Relaxed structures from a DFT study of these cases:
- methoxo(methyl)bis(methylcyclopentadienyl)hafnium adsorbed on a full inhibitor layer of butanethiol (bound by BuSH + OH* → C4H9S* + H2O; 3.3 per nm²) on amorphous HfO2 with 6.7 OH per nm²
- the reaction [C4H9S]* + Hf(MeCp)2Me(OMe) → Me* + [C4H9S]Hf(MeCp)2(OMe) (Hf(MeCp)2Me(OMe) = methoxo(methyl)bis(methylcyclopentadienyl)hafnium) at a full inhibitor layer of butanethiol (bound by BuSH + OH* → C4H9S* + H2O; 3.3 per nm²) on amorphous HfO2 with 6.7 OH per nm²
- the reaction O-H* + Hf(MeCp)2Me(OMe) → O-Hf(MeCp)2Me* + MeOH (Hf(MeCp)2Me(OMe) = methoxo(methyl)bis(methylcyclopentadienyl)hafnium) at a full inhibitor layer of butanethiol (bound by BuSH + OH* → C4H9S* + H2O; 3.3 per nm²) on amorphous HfO2 with 6.7 OH per nm²
- the reaction O-H* + Hf(MeCp)2Me(OMe) → O-Hf(MeCp)2(OMe)* + CH4 (Hf(MeCp)2Me(OMe) = methoxo(methyl)bis(methylcyclopentadienyl)hafnium) at a full inhibitor layer of butanethiol (bound by BuSH + OH* → C4H9S* + H2O; 3.3 per nm²) on amorphous HfO2 with 6.7 OH per nm²
- methoxo(methyl)bis(methylcyclopentadienyl)hafnium adsorbed on a full inhibitor layer of butanethiol (bound by BuSH + OH* → C4H9S* + H2O; 3.3 per nm²), less one molecule per cell, on amorphous HfO2 with 6.7 OH per nm²
- the reaction O-H* + Hf(MeCp)2Me(OMe) → O-Hf(MeCp)2Me* + MeOH (Hf(MeCp)2Me(OMe) = methoxo(methyl)bis(methylcyclopentadienyl)hafnium) at a full inhibitor layer of butanethiol (bound by BuSH + OH* → C4H9S* + H2O; 3.3 per nm²), less one molecule per cell, on amorphous HfO2 with 6.7 OH per nm²
- the reaction O-H* + Hf(MeCp)2Me(OMe) → O-Hf(MeCp)2(OMe)* + CH4 (Hf(MeCp)2Me(OMe) = methoxo(methyl)bis(methylcyclopentadienyl)hafnium) at a full inhibitor layer of butanethiol (bound by BuSH + OH* → C4H9S* + H2O; 3.3 per nm²), less one molecule per cell, on amorphous HfO2 with 6.7 OH per nm²
- the reaction [C4H9S]* + Hf(MeCp)2Me(OMe) → Me* + [C4H9S]Hf(MeCp)2(OMe) (Hf(MeCp)2Me(OMe) = methoxo(methyl)bis(methylcyclopentadienyl)hafnium) at a full inhibitor layer of butanethiol (bound by BuSH + OH* → C4H9S* + H2O; 3.3 per nm²), less one molecule per cell, on amorphous HfO2 with 6.7 OH per nm²

They can include metastable forms and reference structures, such as a clean host or a free molecule. Learned potentials proposed many of the starting structures, and made any amorphous part.

A slab (C30H66Hf29O60S4), relaxed in r2SCAN+rVV10 with the first 49 atoms held:
189
Lattice="11.0452 0 0 -0.3012 10.8186 0 0 0 32.5" pbc="T T F"
H 3.936 6.808 6
O 4.147 7.473 6.655
H 0.503 1.544 7.021
H 2.618 3.776 7.005
O 1.034 0.885 7.479
O 1.971 3.436 7.627
H 6.892 8.544 7.691
O 1.544 9.102 7.869
O 9.528 8.735 8.066
Hf 3.057 7.979 8.209
H 4.377 10.627 8.22
O 2.018 6.307 8.3
O 4.565 9.685 8.312
O 6.901 8.257 8.61
Hf -0.088 9.996 8.559
O 10.165 4.413 8.75
Hf 2.333 1.742 8.914
O 4.261 1.958 8.916
Hf 1.026 4.792 8.981
H 6.879 6.044 8.958
O 9.872 0.572 9.287
O 6.962 5.309 9.578
O 7.571 2.533 9.751
Hf 8.725 8.243 9.782
O 1.72 0.124 9.932
Hf 5.617 9.168 10.042
O 1.548 3.061 10.13
Hf 8.717 4.309 10.109
O 3.958 7.954 10.117
Hf 5.618 2.347 10.356
O 9.403 6.454 10.389
O 10.53 9.066 10.431
O 5.564 0.263 10.567
Hf 8.797 1.012 10.78
O 7.66 9.826 10.836
O 0.983 5.385 10.872
O 5.046 4.194 10.951
O 6.887 7.56 10.973
O 9.74 2.813 11.216
Hf 6.206 5.764 11.69
O 1.466 8.172 11.661
Hf 0.733 10.249 11.7
Hf -0.152 6.857 11.828
Hf 0.517 3.438 11.92
O 7.726 4.499 11.956
O 4.279 2.079 12.061
O 6.846 1.814 12.203
Hf 3.387 7.977 12.179
O 5.192 9.052 12.168
O 9.977 0.207 12.259
O 1.013 1.514 12.37
O 4.184 6.154 12.385
O 10.287 5.034 12.594
O 2.785 10.174 12.591
Hf 5.167 0.329 12.689
Hf 7.386 8.692 12.729
Hf 4.017 3.959 12.78
O 9.401 8.122 12.774
O 2.046 4.179 13.243
O 6.85 6.849 13.396
O 6.686 10.435 13.496
Hf 7.364 3.173 13.613
O 5.766 4.385 13.582
O 0.402 9.912 13.716
O 0.355 6.871 13.928
Hf 10.773 1.088 14.002
O 8.819 1.762 14.284
O -0.027 3.157 14.263
O 2.967 8.045 14.253
O 4.352 0.155 14.625
O 3.819 2.882 14.578
Hf 10.252 5.141 14.576
Hf 10.092 8.585 14.74
Hf 2.182 10.082 14.732
O 8.282 4.734 14.777
H 4.81 7.137 14.844
O 6.386 1.771 14.903
O 7.889 8.705 14.874
Hf 7.878 0.177 15.14
O 1.596 1.201 15.077
Hf 1.938 3.371 15.192
Hf 7.414 6.606 15.3
O 9.575 10.529 15.366
Hf 1.846 6.856 15.462
O 9.452 6.823 15.63
O 5.372 6.999 15.622
O 3.214 5.262 15.815
O 0.855 8.621 15.848
Hf 4.624 1.665 15.945
O 0.764 5.058 15.864
H 8.594 2.561 16.557
S 6.032 3.986 16.819
H 10.831 1.643 16.953
O 2.971 2.703 16.991
H -0.081 3.41 17.161
O 2.934 7.42 17.185
S 6.532 0.431 17.297
Hf 4.41 5.934 17.261
H 2.982 8.395 17.345
S 3.022 10.469 17.271
C 10.506 2.497 17.55
C 9.001 2.612 17.572
H 3.258 3.402 17.595
H 8.845 4.755 17.621
H 0.649 10.446 17.578
S 6.735 7.313 17.784
H 1.686 1.18 18.022
C 1.77 0.102 18.123
H 8.589 1.761 18.115
C 8.503 3.891 18.206
C 6.993 3.95 18.377
H 0.944 6.191 18.48
H 10.893 2.351 18.557
H 1.454 3.995 18.732
H 0.462 7.859 18.714
H 5.431 9.598 18.838
H 6.744 4.867 18.911
C 6.191 10.377 18.889
H 6.642 3.091 18.95
O 3.932 5.26 19.031
H 8.655 7.973 19.01
H 7.165 9.9 18.999
H 8.488 6.23 19.06
H 8.953 3.998 19.206
C 0.624 6.91 19.237
C 7.931 7.163 19.152
H 3.473 7.82 19.413
H 3.449 2.4 19.559
H 10.706 6.579 19.627
C 1.466 10.498 19.578
C 1.623 3.662 19.742
H 1.595 9.419 19.652
H 10.366 10.529 19.738
H 5.172 0.877 19.932
H 6.846 1.423 19.875
C 6.212 0.543 20.016
H 5.294 4.558 19.951
H 2.631 0.118 20.09
C 2.677 2.825 20.185
C 0.487 0.078 20.306
H 0.402 1.169 20.331
C 2.939 7.547 20.305
C 1.609 7.056 20.356
C 7.283 7.262 20.521
H 6.5 6.505 20.617
H 6.773 8.225 20.611
C 0.841 3.996 20.866
O 5.251 4.535 20.933
H -0.044 4.611 20.856
Hf 3.059 5.145 21.044
H 8.197 10.035 21.001
H 7.296 4.374 21.184
H 6.382 2.868 21.449
C 6.191 10.796 21.407
H 5.703 9.822 21.518
H 8.454 0.863 21.61
C 2.553 2.64 21.577
C 6.372 3.951 21.584
H 8.808 6.147 21.554
C 3.467 7.585 21.609
H 9.072 7.878 21.556
C 1.319 6.84 21.736
C 8.293 7.112 21.654
H 0.181 9.252 21.722
C 0.148 10.344 21.726
C 7.681 10.698 21.698
H 4.474 7.865 21.882
C 1.43 3.392 22.001
H 3.303 0.718 22.136
H 0.372 6.497 22.127
H 6.028 0.622 22.157
H 4.465 2.02 22.324
H 1.01 10.688 22.3
H 10.297 10.658 22.261
C 3.41 1.767 22.427
C 2.452 7.16 22.5
H 6.298 4.184 22.642
H 7.875 10.328 22.706
H 1.091 3.482 23.022
C 7.639 7.208 23.025
H 7.136 8.171 23.147
C 3.838 4.851 23.208
H 6.883 6.431 23.156
H 4.332 3.892 23.374
H 3.147 1.855 23.481
H 4.563 5.634 23.463
H 2.541 7.079 23.57
H 8.368 7.11 23.831
H 3.04 4.915 23.955

A slab (C29H62Hf29O59S4), relaxed in r2SCAN+rVV10 with the first 49 atoms held:
183
Lattice="11.0452 0 0 -0.3012 10.8186 0 0 0 32.5" pbc="T T F"
H 3.936 6.808 6
O 4.147 7.473 6.655
H 0.503 1.544 7.021
H 2.618 3.776 7.005
O 1.034 0.885 7.479
O 1.971 3.436 7.627
H 6.892 8.544 7.691
O 1.544 9.102 7.869
O 9.528 8.735 8.066
Hf 3.057 7.979 8.209
H 4.377 10.627 8.22
O 2.018 6.307 8.3
O 4.565 9.685 8.312
O 6.901 8.257 8.61
Hf -0.088 9.996 8.559
O 10.165 4.413 8.75
Hf 2.333 1.742 8.914
O 4.261 1.958 8.916
Hf 1.026 4.792 8.981
H 6.879 6.044 8.958
O 9.872 0.572 9.287
O 6.962 5.309 9.578
O 7.571 2.533 9.751
Hf 8.725 8.243 9.782
O 1.72 0.124 9.932
Hf 5.617 9.168 10.042
O 1.548 3.061 10.13
Hf 8.717 4.309 10.109
O 3.958 7.954 10.117
Hf 5.618 2.347 10.356
O 9.403 6.454 10.389
O 10.53 9.066 10.431
O 5.564 0.263 10.567
Hf 8.797 1.012 10.78
O 7.66 9.826 10.836
O 0.983 5.385 10.872
O 5.046 4.194 10.951
O 6.887 7.56 10.973
O 9.74 2.813 11.216
Hf 6.206 5.764 11.69
O 1.466 8.172 11.661
Hf 0.733 10.249 11.7
Hf -0.152 6.857 11.828
Hf 0.517 3.438 11.92
O 7.726 4.499 11.956
O 4.279 2.079 12.061
O 6.846 1.814 12.203
Hf 3.387 7.977 12.179
O 5.192 9.052 12.168
O 9.962 0.207 12.269
O 1.005 1.51 12.369
O 4.187 6.154 12.396
O 10.284 5.032 12.6
O 2.781 10.173 12.582
Hf 5.17 0.329 12.692
Hf 7.389 8.695 12.723
Hf 4.018 3.954 12.783
O 9.403 8.118 12.775
O 2.047 4.174 13.232
O 6.848 6.855 13.388
O 6.69 10.434 13.5
Hf 7.356 3.173 13.623
O 5.763 4.386 13.592
O 0.4 9.908 13.713
O 0.366 6.863 13.922
Hf 10.765 1.086 14.007
O 2.959 8.044 14.247
O 8.817 1.783 14.318
O -0.031 3.152 14.262
O 4.355 0.124 14.618
O 3.813 2.865 14.576
Hf 10.254 5.132 14.583
Hf 10.105 8.595 14.737
Hf 2.185 10.067 14.725
O 8.269 4.74 14.813
H 4.888 6.926 14.795
O 6.371 1.778 14.902
O 7.903 8.701 14.874
Hf 7.869 0.194 15.144
O 1.582 1.196 15.07
Hf 1.928 3.355 15.179
Hf 7.471 6.641 15.287
O 9.571 10.531 15.366
Hf 1.849 6.851 15.456
O 9.495 6.828 15.635
O 5.409 6.908 15.612
O 3.228 5.257 15.8
O 0.861 8.612 15.845
O 0.778 5.047 15.85
Hf 4.591 1.639 15.951
H 8.488 2.705 16.822
O 2.892 2.664 16.972
S 5.847 3.783 17.016
H 10.892 2.254 17.235
Hf 4.429 5.908 17.227
O 2.964 7.411 17.175
S 6.527 0.396 17.296
S 2.979 10.464 17.263
H 3.011 8.383 17.355
H 3.268 3.351 17.538
H 0.603 10.38 17.536
H 10.594 3.969 17.593
S 6.854 7.109 17.771
C 8.859 2.683 17.853
C 10.348 2.945 17.889
H 1.582 1.138 17.995
C 1.7 0.061 18.092
H 8.659 1.68 18.238
H 8.336 4.703 18.272
H 5.448 9.319 18.527
H 9.001 6.485 18.645
H 1.255 7.253 18.62
C 6.584 3.557 18.676
C 8.094 3.713 18.664
C 6.141 10.128 18.749
H 1.677 3.384 18.845
H 10.725 2.79 18.899
H 7.134 9.696 18.859
H 6.298 2.559 19.005
O 3.885 5.36 19.041
C 8.188 7.107 19.019
H 8.57 8.133 19.049
H 6.112 4.281 19.338
H 0.241 6.035 19.393
C 0.723 7.006 19.536
C 1.402 10.445 19.544
H 1.623 9.381 19.604
H 3.964 2.272 19.674
H 8.446 3.691 19.707
H -0.072 7.744 19.672
H 10.32 10.172 19.725
H 4.962 0.32 19.911
C 1.964 3.222 19.868
H 3.461 8.05 19.921
C 6.014 0.039 20.012
H 2.505 0.142 20.084
H 6.592 0.961 20.137
H 0.129 0.962 20.162
C 0.076 10.717 20.245
C 3.172 2.641 20.311
H 7.278 5.679 20.334
C 7.739 6.666 20.398
C 1.657 7.001 20.704
H 6.956 7.342 20.758
C 2.961 7.573 20.752
Hf 3.221 5.094 20.876
H 8.059 9.677 20.923
C 1.222 3.604 21.003
H 0.247 4.067 20.992
H 9.64 5.915 21.023
H 5.604 8.955 20.995
C 5.923 9.972 21.24
C 8.892 6.624 21.394
H 9.392 7.599 21.426
H 5.757 4.014 21.622
C 3.172 2.63 21.729
C 7.369 9.975 21.717
C 0.125 10.312 21.713
H 0.397 9.259 21.824
H 5.758 5.747 21.942
H 7.963 0.158 22.042
C 5.152 4.844 22.003
C 1.404 6.459 21.992
C 3.503 7.35 22.032
H 5.271 10.305 22.052
H 1.179 0.083 22.243
H 5.156 1.932 22.167
C 1.975 3.251 22.151
H 10.212 10.47 22.212
H 0.495 5.966 22.297
H 4.485 7.637 22.37
C 4.162 1.953 22.612
H 7.524 9.294 22.557
H 3.851 0.917 22.78
H 8.021 5.222 22.805
C 8.462 6.221 22.798
C 2.543 6.65 22.799
H 4.984 4.654 23.069
H 1.683 3.413 23.18
H 7.709 6.907 23.191
H 9.308 6.228 23.488
H 4.235 2.439 23.585
H 2.666 6.318 23.819

A slab (C30H66Hf29O60S4), relaxed in r2SCAN+rVV10 with the first 49 atoms held:
189
Lattice="11.0452 0 0 -0.3012 10.8186 0 0 0 32.5" pbc="T T F"
H 3.936 6.808 6
O 4.147 7.473 6.655
H 0.503 1.544 7.021
H 2.618 3.776 7.005
O 1.034 0.885 7.479
O 1.971 3.436 7.627
H 6.892 8.544 7.691
O 1.544 9.102 7.869
O 9.528 8.735 8.066
Hf 3.057 7.979 8.209
H 4.377 10.627 8.22
O 2.018 6.307 8.3
O 4.565 9.685 8.312
O 6.901 8.257 8.61
Hf -0.088 9.996 8.559
O 10.165 4.413 8.75
Hf 2.333 1.742 8.914
O 4.261 1.958 8.916
Hf 1.026 4.792 8.981
H 6.879 6.044 8.958
O 9.872 0.572 9.287
O 6.962 5.309 9.578
O 7.571 2.533 9.751
Hf 8.725 8.243 9.782
O 1.72 0.124 9.932
Hf 5.617 9.168 10.042
O 1.548 3.061 10.13
Hf 8.717 4.309 10.109
O 3.958 7.954 10.117
Hf 5.618 2.347 10.356
O 9.403 6.454 10.389
O 10.53 9.066 10.431
O 5.564 0.263 10.567
Hf 8.797 1.012 10.78
O 7.66 9.826 10.836
O 0.983 5.385 10.872
O 5.046 4.194 10.951
O 6.887 7.56 10.973
O 9.74 2.813 11.216
Hf 6.206 5.764 11.69
O 1.466 8.172 11.661
Hf 0.733 10.249 11.7
Hf -0.152 6.857 11.828
Hf 0.517 3.438 11.92
O 7.726 4.499 11.956
O 4.279 2.079 12.061
O 6.846 1.814 12.203
Hf 3.387 7.977 12.179
O 5.192 9.052 12.168
O 9.978 0.207 12.259
O 1.014 1.512 12.372
O 4.186 6.156 12.389
O 10.292 5.034 12.597
O 2.788 10.178 12.595
Hf 5.168 0.33 12.692
Hf 7.387 8.692 12.73
Hf 4.018 3.959 12.779
O 9.403 8.122 12.778
O 2.047 4.176 13.238
O 6.856 6.847 13.394
O 6.687 10.434 13.495
Hf 7.365 3.176 13.609
O 5.767 4.388 13.579
O 0.402 9.911 13.718
O 0.355 6.864 13.934
Hf 10.775 1.086 14.006
O 2.953 8.047 14.25
O 8.816 1.76 14.288
O -0.025 3.154 14.26
O 4.359 0.148 14.638
O 3.824 2.874 14.571
Hf 10.256 5.136 14.582
O 8.287 4.743 14.748
Hf 10.087 8.583 14.744
Hf 2.183 10.078 14.735
H 4.816 7.061 14.798
O 6.379 1.772 14.883
O 7.884 8.704 14.878
Hf 7.876 0.18 15.14
O 1.586 1.207 15.089
Hf 1.944 3.37 15.185
Hf 7.406 6.595 15.299
O 9.572 10.527 15.366
Hf 1.841 6.853 15.46
O 9.449 6.82 15.635
O 5.362 6.976 15.593
O 3.219 5.26 15.764
Hf 4.633 1.67 15.941
O 0.765 5.035 15.882
O 0.853 8.619 15.851
H 8.737 2.635 16.541
S 6.115 4.023 16.785
O 2.991 2.723 16.986
H 10.295 3.31 16.969
Hf 4.401 5.895 17.232
O 2.945 7.404 17.178
S 6.627 0.606 17.339
H 3.009 8.378 17.336
S 3.021 10.474 17.261
C 9.34 2.97 17.388
H 8.816 5.066 17.464
H 3.24 3.408 17.626
H 0.653 10.379 17.557
H 10.025 0.962 17.846
S 6.667 7.349 17.783
C 8.65 4.153 18.045
C 1.751 0.05 18.121
H 1.618 1.129 18.053
C 7.155 3.982 18.295
C 9.62 1.837 18.359
H 0.909 6.09 18.394
H 1.291 3.817 18.65
H 0.438 7.76 18.653
H 5.547 9.645 18.746
H 6.951 3.037 18.798
H 8.715 1.52 18.881
H 6.824 4.808 18.925
O 3.859 5.132 18.948
C 6.25 10.466 18.882
H 9.125 4.329 19.022
H 7.246 10.045 19.024
H 10.347 2.155 19.106
H 8.429 6.327 19.088
H 8.517 8.073 19.082
C 0.588 6.801 19.159
C 7.827 7.229 19.183
H 3.436 7.715 19.398
H 3.326 2.249 19.451
H 10.662 6.471 19.532
H 1.634 9.298 19.561
C 1.475 10.375 19.556
C 1.5 3.508 19.663
H 10.381 10.324 19.768
H 5.08 0.775 19.949
H 6.68 1.502 19.948
H 5.289 4.365 19.851
C 6.148 0.551 20.04
C 2.571 2.681 20.09
H 2.338 10.804 20.076
C 1.559 6.918 20.292
C 2.889 7.416 20.274
C 0.202 10.694 20.333
H 0.383 0.959 20.406
C 7.143 7.267 20.537
H 6.386 6.478 20.594
H 6.597 8.208 20.638
C 0.749 3.852 20.805
O 5.196 4.332 20.824
H 10.906 4.461 20.811
Hf 2.994 4.994 20.948
H 8.168 10.029 20.997
H 7.254 4.329 21.057
C 6.162 10.786 21.416
C 2.481 2.509 21.486
C 6.361 3.922 21.534
H 5.686 9.805 21.523
H 8.428 0.864 21.588
H 6.435 2.833 21.566
H 8.65 6.156 21.599
C 3.395 7.427 21.585
H 8.918 7.885 21.592
C 1.25 6.671 21.662
C 8.137 7.123 21.686
H 0.271 8.997 21.685
C 0.201 10.085 21.729
C 7.657 10.699 21.691
C 1.364 3.259 21.93
H 4.395 7.711 21.88
H 3.256 0.596 22.048
H 0.297 6.324 22.032
H 6.001 0.596 22.182
H 4.414 1.907 22.182
C 3.365 1.649 22.322
H 10.34 10.348 22.278
H 1.052 10.438 22.314
C 2.369 6.977 22.45
H 6.286 4.306 22.546
H 7.859 10.339 22.701
H 1.047 3.355 22.958
C 7.468 7.232 23.049
C 3.802 4.692 23.104
H 6.703 6.463 23.177
H 6.975 8.2 23.162
H 4.327 3.749 23.255
H 3.132 1.75 23.381
H 4.502 5.495 23.369
H 2.441 6.874 23.519
H 3.007 4.722 23.855
H 8.188 7.129 23.863

A slab (C16H46Hf28O59S4), relaxed in r2SCAN+rVV10 with the first 49 atoms held:
153
Lattice="11.0452 0 0 -0.3012 10.8186 0 0 0 30" pbc="T T F"
H 3.936 6.808 6
O 4.147 7.473 6.655
H 0.503 1.544 7.021
H 2.618 3.776 7.005
O 1.034 0.885 7.479
O 1.971 3.436 7.627
H 6.892 8.544 7.691
O 1.544 9.102 7.87
O 9.528 8.735 8.066
Hf 3.057 7.979 8.209
H 4.377 10.627 8.22
O 2.018 6.307 8.3
O 4.565 9.685 8.312
O 6.901 8.257 8.61
Hf -0.088 9.996 8.559
O 10.165 4.413 8.75
Hf 2.333 1.742 8.914
O 4.261 1.958 8.916
Hf 1.026 4.792 8.981
H 6.879 6.044 8.958
O 9.872 0.572 9.287
O 6.962 5.309 9.578
O 7.571 2.533 9.751
Hf 8.725 8.243 9.782
O 1.72 0.124 9.932
Hf 5.617 9.168 10.042
O 1.548 3.061 10.13
Hf 8.717 4.309 10.109
O 3.958 7.954 10.117
Hf 5.618 2.347 10.356
O 9.403 6.454 10.389
O 10.53 9.066 10.431
O 5.564 0.263 10.567
Hf 8.797 1.012 10.78
O 7.66 9.826 10.836
O 0.983 5.385 10.872
O 5.046 4.194 10.951
O 6.887 7.56 10.973
O 9.74 2.813 11.216
Hf 6.206 5.764 11.69
O 1.466 8.172 11.661
Hf 0.733 10.249 11.7
Hf -0.152 6.857 11.828
Hf 0.517 3.438 11.92
O 7.726 4.499 11.956
O 4.279 2.079 12.061
O 6.846 1.814 12.203
Hf 3.387 7.977 12.179
O 5.192 9.052 12.168
O 9.999 0.169 12.224
O 1.031 1.501 12.37
O 4.16 6.144 12.374
O 10.281 5.044 12.599
O 2.834 10.194 12.603
Hf 5.134 0.321 12.705
Hf 3.996 3.946 12.747
O 9.379 8.117 12.788
Hf 7.35 8.68 12.769
O 2.031 4.151 13.162
O 6.793 6.846 13.443
Hf 7.414 3.183 13.597
O 5.758 4.371 13.588
O 6.631 10.417 13.587
O 0.447 9.883 13.717
O 0.403 6.892 13.887
Hf 10.73 1.033 13.956
O 8.819 1.752 14.234
O -0.086 3.119 14.184
O 3.035 8.114 14.29
O 4.387 0.393 14.643
O 3.755 2.936 14.566
Hf 10.347 5.145 14.566
Hf 10.126 8.606 14.725
Hf 2.29 10.175 14.741
O 8.333 4.738 14.765
O 7.917 8.662 14.929
O 1.484 1.128 15.069
O 6.509 1.972 15.072
Hf 1.843 3.165 15.062
Hf 7.866 0.247 15.181
H 5.399 4.343 15.273
Hf 7.554 6.606 15.331
O 9.559 10.526 15.336
Hf 1.872 6.975 15.476
O 9.583 6.816 15.598
H 4.985 7.477 15.636
O 1.038 5.016 15.654
O 0.889 8.628 15.906
Hf 4.752 1.975 16.135
O 5.666 7.009 16.142
O 5.321 4.083 16.219
O 2.792 2.863 16.84
O 3.19 6.334 16.775
H 9.846 2.24 16.86
H 7.819 3.588 16.987
H 10.091 4.786 17.136
S 3.222 10.534 17.145
S 6.812 0.51 17.438
H 0.322 2.797 17.551
Hf 4.823 5.608 17.59
H 0.879 10.802 17.555
C 10.291 2.714 17.747
H 2.589 2.772 17.777
H 6.469 8.937 17.823
C 8.188 4.112 17.869
C 9.705 4.114 17.911
S 7.494 5.804 17.857
C 1.732 10.585 18.202
H 1.948 8.45 18.289
H 10.546 9.108 18.298
C 6.345 9.814 18.461
H 7.777 3.614 18.746
H 10.466 0.821 18.795
S 4.634 3.183 18.765
H 10.055 4.558 18.849
H 5.311 9.809 18.811
H 2.142 0.596 18.907
H 0.272 6.804 18.896
C 1.542 9.247 18.917
C 10.076 1.825 18.963
H 9.014 1.723 19.191
C 0.081 8.931 19.212
H 8.356 9.757 19.232
O 4.698 6.516 19.305
C 7.332 9.819 19.615
C -0.115 7.489 19.658
H 10.578 2.245 19.84
H 9.876 7.249 19.808
H 2.137 9.227 19.837
H 6.546 2.324 19.92
H 10.731 9.62 19.969
H 4.111 0.734 20.105
H 5.182 6.591 20.125
H 7.238 7.726 20.09
H 7.264 10.777 20.143
C 5.695 2.939 20.229
H 6.074 3.918 20.532
H 0.423 7.281 20.587
C 7.078 8.682 20.6
H 6.024 8.706 20.904
H 5.545 0.243 20.98
C 4.61 0.803 21.078
C 4.944 2.261 21.367
H 9.027 8.753 21.549
H 4.026 2.822 21.575
C 7.972 8.781 21.829
H 3.272 9.926 21.958
C 3.744 0.167 22.156
H 2.769 0.657 22.216
H 5.56 2.316 22.273
H 7.796 9.718 22.363
H 7.791 7.96 22.526
H 4.214 0.249 23.139

A slab (C30H66Hf29O60S4), relaxed in r2SCAN+rVV10 with the first 49 atoms held:
189
Lattice="11.0452 0 0 -0.3012 10.8186 0 0 0 32.5" pbc="T T F"
H 3.936 6.808 6
O 4.147 7.473 6.655
H 0.503 1.544 7.021
H 2.618 3.776 7.005
O 1.034 0.885 7.479
O 1.971 3.436 7.627
H 6.892 8.544 7.691
O 1.544 9.102 7.869
O 9.528 8.735 8.066
Hf 3.057 7.979 8.209
H 4.377 10.627 8.22
O 2.018 6.307 8.3
O 4.565 9.685 8.312
O 6.901 8.257 8.61
Hf -0.088 9.996 8.559
O 10.165 4.413 8.75
Hf 2.333 1.742 8.914
O 4.261 1.958 8.916
Hf 1.026 4.792 8.981
H 6.879 6.044 8.958
O 9.872 0.572 9.287
O 6.962 5.309 9.578
O 7.571 2.533 9.751
Hf 8.725 8.243 9.782
O 1.72 0.124 9.932
Hf 5.617 9.168 10.042
O 1.548 3.061 10.13
Hf 8.717 4.309 10.109
O 3.958 7.954 10.117
Hf 5.618 2.347 10.356
O 9.403 6.454 10.389
O 10.53 9.066 10.431
O 5.564 0.263 10.567
Hf 8.797 1.012 10.78
O 7.66 9.826 10.836
O 0.983 5.385 10.872
O 5.046 4.194 10.951
O 6.887 7.56 10.973
O 9.74 2.813 11.216
Hf 6.206 5.764 11.69
O 1.466 8.172 11.661
Hf 0.733 10.249 11.7
Hf -0.152 6.857 11.828
Hf 0.517 3.438 11.92
O 7.726 4.499 11.956
O 4.279 2.079 12.061
O 6.846 1.814 12.203
Hf 3.387 7.977 12.179
O 5.192 9.052 12.168
O 10.008 0.173 12.216
O 1.037 1.508 12.377
O 4.154 6.143 12.371
O 10.282 5.043 12.6
O 2.827 10.201 12.602
Hf 5.122 0.317 12.709
Hf 3.996 3.944 12.745
O 9.377 8.118 12.785
Hf 7.342 8.679 12.772
O 2.033 4.156 13.165
O 6.777 6.845 13.451
Hf 7.41 3.186 13.597
O 5.753 4.373 13.585
O 6.631 10.419 13.58
O 0.453 9.89 13.718
O 0.401 6.894 13.885
Hf 10.729 1.041 13.95
O 8.822 1.763 14.232
O -0.081 3.124 14.195
O 3.057 8.128 14.285
O 3.757 2.916 14.558
Hf 10.345 5.145 14.569
O 4.395 0.361 14.653
Hf 10.124 8.593 14.709
O 8.327 4.741 14.758
Hf 2.281 10.174 14.755
O 7.912 8.652 14.926
O 1.475 1.136 15.093
O 6.522 1.976 15.094
Hf 1.853 3.17 15.062
Hf 7.863 0.25 15.173
H 5.335 4.383 15.273
Hf 7.539 6.601 15.338
O 9.546 10.516 15.288
Hf 1.903 6.965 15.457
O 9.571 6.813 15.593
O 1.047 5.023 15.653
H 4.997 7.517 15.754
O 0.931 8.624 15.882
Hf 4.769 1.985 16.143
O 5.275 4.111 16.213
O 5.69 7.045 16.24
O 3.226 6.338 16.749
O 2.826 2.948 16.85
H 7.837 3.534 16.95
H 10.078 4.587 16.949
H 10.695 10.223 17.175
S 3.16 10.664 17.208
S 6.853 0.417 17.452
H 10.021 2.047 17.463
H 1.431 1.02 17.628
Hf 4.823 5.596 17.655
H 6.872 8.865 17.741
H 2.575 2.74 17.755
C 8.194 4.063 17.834
S 7.469 5.74 17.85
H 0.41 2.95 17.945
C 9.701 4.151 17.881
H 10.648 7.843 17.897
H 9.025 8.512 17.938
C 10.388 2.82 18.151
C 10.612 9.973 18.229
C 2.072 0.4 18.255
C 10.018 8.589 18.385
C 6.436 9.646 18.366
H 2.113 4.677 18.548
H 5.371 9.422 18.469
S 4.807 3.054 18.727
H 7.818 3.544 18.711
H 10.003 4.865 18.652
H 1.474 9.137 18.732
H 9.939 10.72 18.657
C 0.945 10.087 18.861
H 2.526 1.032 19.022
O 4.365 6.295 19.433
H 0.478 6.588 19.41
H 9.918 8.31 19.437
C 10.216 2.377 19.6
C 1.782 4.791 19.569
H 8.121 10.184 19.59
H 6.622 1.877 19.715
H 7.908 7.711 19.67
C 7.14 9.715 19.714
H 9.191 2.055 19.802
H 10.879 1.548 19.853
H 3.397 9.168 19.922
H 0.855 10.251 19.938
C 0.919 5.815 20.019
C 5.979 2.683 20.084
H 6.597 3.57 20.233
H 10.455 3.203 20.274
C 7.321 8.336 20.34
H 6.358 7.824 20.414
H 6.577 10.37 20.389
H 3.622 1.216 20.684
H 2.835 3.178 20.667
C 2.146 4.006 20.684
C 3.234 8.762 20.91
H 5.005 0.212 21.015
Hf 3.197 6.283 21.026
H 1.025 8.504 21.022
C 4.445 1.073 21.391
C 5.328 2.306 21.406
H 6.31 5.45 21.354
C 0.729 5.633 21.41
C 1.993 8.421 21.486
H 8.979 8.912 21.61
C 8.011 8.409 21.695
H 4.76 3.16 21.785
C 1.494 4.526 21.834
H 5.292 8.657 21.761
C 4.238 8.476 21.872
H 0.119 6.253 22.05
H 6.142 2.14 22.126
H 8.187 7.413 22.107
H 8.168 3.127 22.165
O 4.426 5.276 22.198
H 9.379 4.416 22.287
C 5.809 5.473 22.332
H 7.423 8.974 22.425
C 3.886 0.771 22.775
C 8.967 3.538 22.779
H 6.042 6.44 22.792
C 2.239 7.914 22.787
H 2.889 10.751 22.759
H 9.751 2.793 22.896
H 6.237 4.684 22.959
C 3.624 7.98 23.041
H 3.363 1.644 23.172
C 1.605 4 23.227
H 1.211 2.983 23.296
H 4.689 0.524 23.475
H 1.492 7.57 23.488
H 2.648 3.972 23.552
H 8.571 3.812 23.755
H 1.043 4.622 23.925
C 4.289 7.61 24.324
H 5.322 7.956 24.348
H 4.291 6.527 24.473
H 3.764 8.063 25.168
